Relaxed structures: P21/m V2O5(001) on Pnma MoO3(100)

3 cells of V2O5(001) on 5 of MoO3(100), with [010] along [010]; the film is strained by +4.1% and +3.9% in the plane and −2.3% along its normal. The learned potential PET-MAD placed the film on the substrate, for up to three pairs of terminations. DFT then relaxed up to 6 Å on each side of the interface, with the rest of the substrate held and the rest of the film rigid, and the same atoms of each slab alone.

The strained slab of P21/m V2O5(001) alone (90 O and 36 V atoms), relaxed in r2SCAN+rVV10:
126
Lattice="3.6869 0 0 0 19.5073 0 0 0 33.6" pbc="T T F"
O 0.935 1.659 6.621
O 0.897 8.162 6.622
O 0.927 14.667 6.621
O 0.885 5.95 7.994
O 0.946 12.453 7.992
O 0.939 18.953 7.993
V 0.934 1.242 8.122
V 0.886 7.745 8.123
V 0.937 14.248 8.121
O 2.776 1.339 8.699
O 0.951 3.299 8.743
O 2.73 7.844 8.702
O 0.882 9.805 8.743
O 2.776 14.346 8.701
O 0.895 16.306 8.745
V 1.026 4.801 9.343
V 0.817 11.308 9.343
V 0.812 17.808 9.344
O 2.75 5.104 9.689
O 2.779 11.612 9.691
O 2.766 18.108 9.692
O 0.921 0.809 10.31
O 0.898 7.311 10.312
O 0.932 13.811 10.311
V 2.88 1.117 10.656
V 2.865 7.622 10.656
V 2.653 14.123 10.655
O 2.788 2.625 11.235
O 2.793 9.13 11.237
O 2.733 15.63 11.235
O 0.906 4.575 11.298
O 0.946 11.079 11.299
O 0.912 17.581 11.302
V 2.747 4.676 11.876
V 2.786 11.181 11.876
V 2.758 17.681 11.875
O 2.733 6.462 12.006
O 2.794 12.966 12.007
O 2.746 19.468 12.006
O 0.916 1.684 13.376
O 2.766 4.273 13.386
O 0.916 8.186 13.376
O 2.766 10.775 13.386
O 0.916 14.688 13.376
O 2.766 17.278 13.386
O 0.916 6.029 14.77
O 0.916 12.531 14.77
O 0.916 19.034 14.77
V 0.916 1.298 14.906
V 0.916 7.801 14.906
V 0.916 14.303 14.906
O 2.757 1.427 15.481
O 0.915 3.432 15.504
O 2.757 7.93 15.481
O 0.915 9.934 15.504
O 2.757 14.432 15.481
O 0.915 16.437 15.504
V 0.908 4.889 16.165
V 0.908 11.391 16.165
V 0.908 17.894 16.165
O 2.762 5.17 16.525
O 2.762 11.672 16.525
O 2.762 18.175 16.525
O 0.916 0.823 17.067
O 0.916 7.325 17.067
O 0.916 13.828 17.067
V 2.779 1.107 17.431
V 2.779 7.61 17.431
V 2.779 14.112 17.431
O 2.766 2.562 18.094
O 0.922 4.568 18.114
O 2.766 9.065 18.094
O 0.922 11.07 18.114
O 2.766 15.567 18.094
O 0.922 17.573 18.114
V 2.765 4.7 18.689
V 2.765 11.203 18.689
V 2.765 17.705 18.689
O 2.761 6.472 18.826
O 2.761 12.974 18.826
O 2.761 19.477 18.826
O 0.916 1.722 20.209
O 2.766 4.311 20.219
O 0.916 8.225 20.209
O 2.766 10.814 20.219
O 0.916 14.727 20.209
O 2.766 17.316 20.219
O 0.916 6.068 21.603
O 0.916 12.57 21.603
O 0.916 19.073 21.603
V 0.903 1.329 21.724
V 0.903 7.832 21.724
V 0.903 14.334 21.724
O 2.737 1.446 22.31
O 2.737 7.948 22.31
O 2.737 14.451 22.31
O 0.867 3.393 22.369
O 0.867 9.895 22.369
O 0.867 16.397 22.369
V 0.784 4.892 22.954
V 0.784 11.395 22.954
V 0.784 17.897 22.954
O 2.754 5.195 23.273
O 2.754 11.698 23.273
O 2.754 18.2 23.273
O 0.887 0.928 23.934
O 0.887 7.43 23.934
O 0.887 13.932 23.934
V 2.855 1.229 24.259
V 2.855 7.732 24.259
V 2.855 14.234 24.259
O 2.78 2.72 24.871
O 0.908 4.679 24.898
O 2.78 9.223 24.871
O 0.908 11.182 24.898
O 2.78 15.725 24.871
O 0.908 17.684 24.898
V 2.744 4.794 25.49
V 2.744 11.297 25.49
V 2.744 17.799 25.49
O 2.727 0.069 25.615
O 2.727 6.571 25.615
O 2.727 13.074 25.615
O 2.74 4.37 26.988
O 2.74 10.872 26.988
O 2.74 17.375 26.988
